Relaxed crystal structures

Ba4AuHgSb2 (P4/mmm), relaxed in r2SCAN+rVV10:
{"group": "P4/mmm", "cell": {"a": 5.852, "c": 8.24}, "sites": [["Ba", "4i", 0, 0.5, 0.2436], ["Au", "1a", 0, 0, 0], ["Hg", "1d", 0.5, 0.5, 0.5], ["Sb", "1c", 0.5, 0.5, 0], ["Sb", "1b", 0, 0, 0.5]]}

Ba2AuHgSb2 (P-6m2), relaxed in r2SCAN+rVV10:
{"group": "P-6m2", "cell": {"a": 4.885, "c": 9.277}, "sites": [["Ba", "2g", 0, 0, 0.24], ["Au", "1c", "1/3", "2/3", 0], ["Sb", "1e", "2/3", "1/3", 0], ["Hg", "1f", "2/3", "1/3", 0.5], ["Sb", "1d", "1/3", "2/3", 0.5]]}

Ba2PtAuSb2 (P-6m2), relaxed in r2SCAN+rVV10:
{"group": "P-6m2", "cell": {"a": 4.637, "c": 9.693}, "sites": [["Ba", "2g", 0, 0, 0.2582], ["Au", "1c", "1/3", "2/3", 0], ["Sb", "1e", "2/3", "1/3", 0], ["Pt", "1f", "2/3", "1/3", 0.5], ["Sb", "1d", "1/3", "2/3", 0.5]]}

BaAu4Sb2 (R-3m), relaxed in r2SCAN+rVV10:
{"group": "R-3m", "cell": {"a": 4.714, "c": 26.331}, "sites": [["Ba", "3a", 0, 0, 0], ["Au", "6c", 0, 0, 0.1441], ["Au", "6c", 0, 0, 0.4246], ["Sb", "6c", 0, 0, 0.248]]}

BaAg2Au2Sb2 (R-3m), relaxed in r2SCAN+rVV10:
{"group": "R-3m", "cell": {"a": 4.748, "c": 25.846}, "sites": [["Ba", "3a", 0, 0, 0], ["Au", "6c", 0, 0, 0.1434], ["Ag", "6c", 0, 0, 0.4384], ["Sb", "6c", 0, 0, 0.251]]}

NaBaAu2Sb2 (P-3m1), relaxed in PBEsol:
{"group": "P-3m1", "cell": {"a": 4.659, "c": 8.508}, "sites": [["Ba", "1a", 0, 0, 0], ["Na", "1b", 0, 0, 0.5], ["Au", "2d", "1/3", "2/3", 0.2906], ["Sb", "2d", "1/3", "2/3", 0.7289]]}

NaLaAu2Sb2 (P-3m1), relaxed in r2SCAN+rVV10:
{"group": "P-3m1", "cell": {"a": 4.659, "c": 8.096}, "sites": [["La", "1a", 0, 0, 0], ["Na", "1b", 0, 0, 0.5], ["Au", "2d", "1/3", "2/3", 0.2591], ["Sb", "2d", "1/3", "2/3", 0.7526]]}

BaLaAu2Sb2 (P-3m1), relaxed in PBEsol:
{"group": "P-3m1", "cell": {"a": 4.657, "c": 8.969}, "sites": [["La", "1a", 0, 0, 0], ["Ba", "1b", 0, 0, 0.5], ["Au", "2d", "1/3", "2/3", 0.2035], ["Sb", "2d", "1/3", "2/3", 0.7558]]}

LaAuSb (P-6m2), relaxed in r2SCAN+rVV10:
{"group": "P-6m2", "cell": {"a": 4.623, "c": 8.71}, "sites": [["La", "1a", 0, 0, 0], ["La", "1b", 0, 0, 0.5], ["Au", "2h", "1/3", "2/3", 0.1852], ["Sb", "2i", "2/3", "1/3", 0.2696]]}

La3Au2Sb3 (P-6m2), relaxed in r2SCAN+rVV10:
{"group": "P-6m2", "cell": {"a": 4.633, "c": 12.479}, "sites": [["La", "1a", 0, 0, 0], ["La", "2g", 0, 0, 0.3418], ["Au", "2h", "1/3", "2/3", 0.1224], ["Sb", "2i", "2/3", "1/3", 0.1902], ["Sb", "1d", "1/3", "2/3", 0.5]]}

NaLaAu2Sb2 (P-6m2), relaxed in r2SCAN+rVV10:
{"group": "P-6m2", "cell": {"a": 4.619, "c": 8.683}, "sites": [["La", "1a", 0, 0, 0], ["Na", "1b", 0, 0, 0.5], ["Au", "2h", "1/3", "2/3", 0.2275], ["Sb", "2i", "2/3", "1/3", 0.2519]]}

BaAuSb (P-6m2), relaxed in PBEsol:
{"group": "P-6m2", "cell": {"a": 4.711, "c": 4.714}, "sites": [["Ba", "1a", 0, 0, 0], ["Au", "1d", "1/3", "2/3", 0.5], ["Sb", "1f", "2/3", "1/3", 0.5]]}

BaAuSb (P-6m2), relaxed in r2SCAN+rVV10:
{"group": "P-6m2", "cell": {"a": 4.741, "c": 4.744}, "sites": [["Ba", "1a", 0, 0, 0], ["Au", "1d", "1/3", "2/3", 0.5], ["Sb", "1f", "2/3", "1/3", 0.5]]}

SrAuSb (P-6m2), relaxed in PBEsol:
{"group": "P-6m2", "cell": {"a": 4.632, "c": 4.486}, "sites": [["Sr", "1a", 0, 0, 0], ["Au", "1d", "1/3", "2/3", 0.5], ["Sb", "1f", "2/3", "1/3", 0.5]]}

BaSrAu2Sb2 (P-6m2), relaxed in r2SCAN+rVV10:
{"group": "P-6m2", "cell": {"a": 4.697, "c": 9.211}, "sites": [["Sr", "1a", 0, 0, 0], ["Ba", "1b", 0, 0, 0.5], ["Au", "2h", "1/3", "2/3", 0.228], ["Sb", "2i", "2/3", "1/3", 0.2458]]}
